Relaxed structures: P42/mnm IrO2(100) on Fm-3m BaF2(111)

5 cells of IrO2(100) on 4 of BaF2(111), with [010] along [10-1]; the film is strained by −2.6% and −4.5% in the plane and +4.5% along its normal. The learned potential PET-MAD placed the film on the substrate, for up to three pairs of terminations. DFT then relaxed up to 6 Å on each side of the interface, with the rest of the substrate held and the rest of the film rigid, and the same atoms of each slab alone.

The interface (24 Ba, 48 F, 30 Ir and 60 O atoms), relaxed in r2SCAN+rVV10:
162
Lattice="4.3524 0 0 0 15.0771 0 0 0 48" pbc="T T F"
F 2.177 3.768 6.565
F 0.001 7.537 6.565
F 2.177 11.306 6.565
F 0.001 15.075 6.565
Ba 2.173 1.251 7.39
Ba 4.349 5.02 7.39
Ba 2.173 8.79 7.39
Ba 4.349 12.559 7.39
F 4.352 2.509 8.298
F 2.175 6.278 8.298
F 4.352 10.048 8.298
F 2.175 13.817 8.298
F 2.177 1.258 10.034
F 0.001 5.028 10.034
F 2.177 8.797 10.034
F 0.001 12.566 10.034
Ba 4.348 2.512 10.944
Ba 2.172 6.282 10.944
Ba 4.348 10.051 10.944
Ba 2.172 13.82 10.944
F 0 0 11.845
F 2.176 3.769 11.845
F 0 7.539 11.845
F 2.176 11.308 11.845
F 0 2.513 13.622
F 2.176 6.282 13.622
F 0 10.051 13.622
F 2.176 13.821 13.622
Ba 0 0 14.51
Ba 2.176 3.769 14.51
Ba 0 7.539 14.51
Ba 2.176 11.308 14.51
F 2.176 1.256 15.399
F 0 5.026 15.399
F 2.176 8.795 15.399
F 0 12.564 15.399
F 0 0 17.176
F 2.176 3.769 17.176
F 0 7.539 17.176
F 2.176 11.308 17.176
Ba 2.176 1.256 18.064
Ba 0 5.026 18.064
Ba 2.176 8.795 18.064
Ba 0 12.564 18.064
F 0 2.513 18.953
F 2.176 6.282 18.953
F 0 10.051 18.953
F 2.176 13.821 18.953
F 2.176 1.256 20.73
F 0 5.026 20.73
F 2.176 8.795 20.73
F 0 12.564 20.73
Ba 4.352 2.517 21.595
Ba 2.178 6.287 21.616
Ba 2.161 13.787 21.62
Ba 4.351 10.078 21.674
F 4.329 0.004 22.491
F 2.173 3.751 22.499
F 0.002 7.544 22.535
F 2.174 11.303 22.556
F 4.333 2.638 24.278
F 2.206 6.108 24.276
F 4.337 10.47 24.339
F 2.11 13.667 24.283
Ba 4.227 0.022 25.095
Ba 4.348 7.538 25.135
Ba 2.183 3.68 25.172
F 2.161 8.784 25.187
Ba 2.166 11.281 25.356
F 2.014 1.255 25.601
F 1.161 5.224 26.981
O 4.312 9.502 27.147
F 1.242 13.764 27.051
O 3.563 3.461 27.623
O 3.559 0.382 27.7
O 3.498 6.652 27.71
O 3.525 12.311 27.691
Ir 4.302 5.055 28.54
Ir 4.291 1.932 28.596
Ir 0.012 8.168 28.597
Ir 0.008 10.786 28.594
Ir 4.332 13.895 28.566
O 1.355 9.476 29.215
O 0.886 0.386 29.402
O 0.886 3.49 29.366
O 0.848 6.564 29.444
O 0.864 12.378 29.455
O 3.05 4.975 30.025
O 3.06 13.966 30.039
O 3.093 1.935 30.094
O 3.224 7.962 30.213
O 3.236 10.985 30.223
Ir 2.132 0.407 30.891
Ir 2.123 3.462 30.878
Ir 2.142 6.478 30.904
Ir 2.151 12.465 30.917
Ir 2.228 9.473 30.956
O 1.212 1.936 31.752
O 1.19 4.959 31.751
O 1.247 7.984 31.789
O 1.252 10.96 31.798
O 1.199 13.986 31.762
O 3.39 0.425 32.406
O 3.382 3.443 32.402
O 3.392 6.447 32.42
O 3.397 12.498 32.428
O 3.399 9.472 32.503
Ir 4.323 1.935 33.267
Ir 4.322 4.944 33.273
Ir 4.337 7.96 33.285
Ir 4.338 10.983 33.288
Ir 4.325 14.001 33.277
O 0.898 0.426 34.144
O 0.898 3.442 34.144
O 0.898 6.457 34.144
O 0.898 9.472 34.144
O 0.898 12.488 34.144
O 3.075 1.934 34.766
O 3.075 4.949 34.766
O 3.075 7.965 34.766
O 3.075 10.98 34.766
O 3.075 13.996 34.766
Ir 2.159 0.43 35.624
Ir 2.159 3.446 35.624
Ir 2.159 6.461 35.624
Ir 2.159 9.477 35.624
Ir 2.159 12.492 35.624
O 1.228 1.937 36.475
O 1.228 4.953 36.475
O 1.228 7.968 36.475
O 1.228 10.984 36.475
O 1.228 13.999 36.475
O 3.401 0.43 37.122
O 3.401 3.445 37.122
O 3.401 6.461 37.122
O 3.401 9.476 37.122
O 3.401 12.491 37.122
Ir 4.338 1.938 37.98
Ir 4.338 4.954 37.98
Ir 4.338 7.969 37.98
Ir 4.338 10.984 37.98
Ir 4.338 14 37.98
O 0.98 0.431 38.774
O 0.98 3.447 38.774
O 0.98 6.462 38.774
O 0.98 9.478 38.774
O 0.98 12.493 38.774
O 3.092 1.937 39.475
O 3.092 4.952 39.475
O 3.092 7.968 39.475
O 3.092 10.983 39.475
O 3.092 13.998 39.475
Ir 2.118 0.43 40.339
Ir 2.118 3.445 40.339
Ir 2.118 6.461 40.339
Ir 2.118 9.476 40.339
Ir 2.118 12.492 40.339
O 1.572 1.937 41.389
O 1.572 4.953 41.389
O 1.572 7.968 41.389
O 1.572 10.984 41.389
O 1.572 13.999 41.389

The strained slab of P42/mnm IrO2(100) alone (30 Ir and 60 O atoms), relaxed in r2SCAN+rVV10:
90
Lattice="4.3524 0 0 0 15.0771 0 0 0 26.88" pbc="T T F"
O 3.565 0.425 6.603
O 3.565 3.441 6.602
O 3.565 6.456 6.602
O 3.565 9.471 6.603
O 3.565 12.487 6.602
Ir 4.28 1.933 7.539
Ir 4.279 4.948 7.539
Ir 4.28 7.964 7.539
Ir 4.28 10.979 7.539
Ir 4.28 13.994 7.539
O 0.965 0.425 8.344
O 0.964 3.441 8.345
O 0.964 6.456 8.345
O 0.965 9.472 8.345
O 0.964 12.487 8.346
O 3.192 1.933 9.165
O 3.191 4.947 9.165
O 3.192 7.963 9.165
O 3.191 10.979 9.165
O 3.191 13.992 9.165
Ir 2.138 0.424 9.892
Ir 2.136 3.44 9.894
Ir 2.137 6.455 9.893
Ir 2.137 9.471 9.892
Ir 2.136 12.486 9.894
O 1.19 1.93 10.747
O 1.19 4.948 10.747
O 1.19 7.963 10.747
O 1.19 10.977 10.747
O 1.19 13.995 10.747
O 3.369 0.426 11.43
O 3.368 3.441 11.431
O 3.369 6.456 11.431
O 3.369 9.472 11.43
O 3.368 12.487 11.431
Ir 4.314 1.933 12.265
Ir 4.314 4.948 12.265
Ir 4.314 7.964 12.265
Ir 4.314 10.979 12.265
Ir 4.314 13.995 12.265
O 0.885 0.425 13.131
O 0.885 3.441 13.131
O 0.885 6.456 13.131
O 0.885 9.472 13.131
O 0.885 12.487 13.131
O 3.062 1.933 13.752
O 3.062 4.949 13.752
O 3.062 7.964 13.752
O 3.062 10.98 13.752
O 3.062 13.995 13.752
Ir 2.146 0.43 14.611
Ir 2.146 3.445 14.611
Ir 2.146 6.461 14.611
Ir 2.146 9.476 14.611
Ir 2.146 12.491 14.611
O 1.215 1.937 15.462
O 1.215 4.952 15.462
O 1.215 7.968 15.462
O 1.215 10.983 15.462
O 1.215 13.998 15.462
O 3.388 0.429 16.108
O 3.388 3.444 16.108
O 3.388 6.46 16.108
O 3.388 9.475 16.108
O 3.388 12.491 16.108
Ir 4.324 1.937 16.966
Ir 4.324 4.953 16.966
Ir 4.324 7.968 16.966
Ir 4.324 10.984 16.966
Ir 4.324 13.999 16.966
O 0.967 0.431 17.76
O 0.967 3.446 17.76
O 0.967 6.461 17.76
O 0.967 9.477 17.76
O 0.967 12.492 17.76
O 3.079 1.936 18.461
O 3.079 4.951 18.461
O 3.079 7.967 18.461
O 3.079 10.982 18.461
O 3.079 13.998 18.461
Ir 2.104 0.429 19.325
Ir 2.104 3.445 19.325
Ir 2.104 6.46 19.325
Ir 2.104 9.476 19.325
Ir 2.104 12.491 19.325
O 1.559 1.937 20.376
O 1.559 4.952 20.376
O 1.559 7.968 20.376
O 1.559 10.983 20.376
O 1.559 13.998 20.376
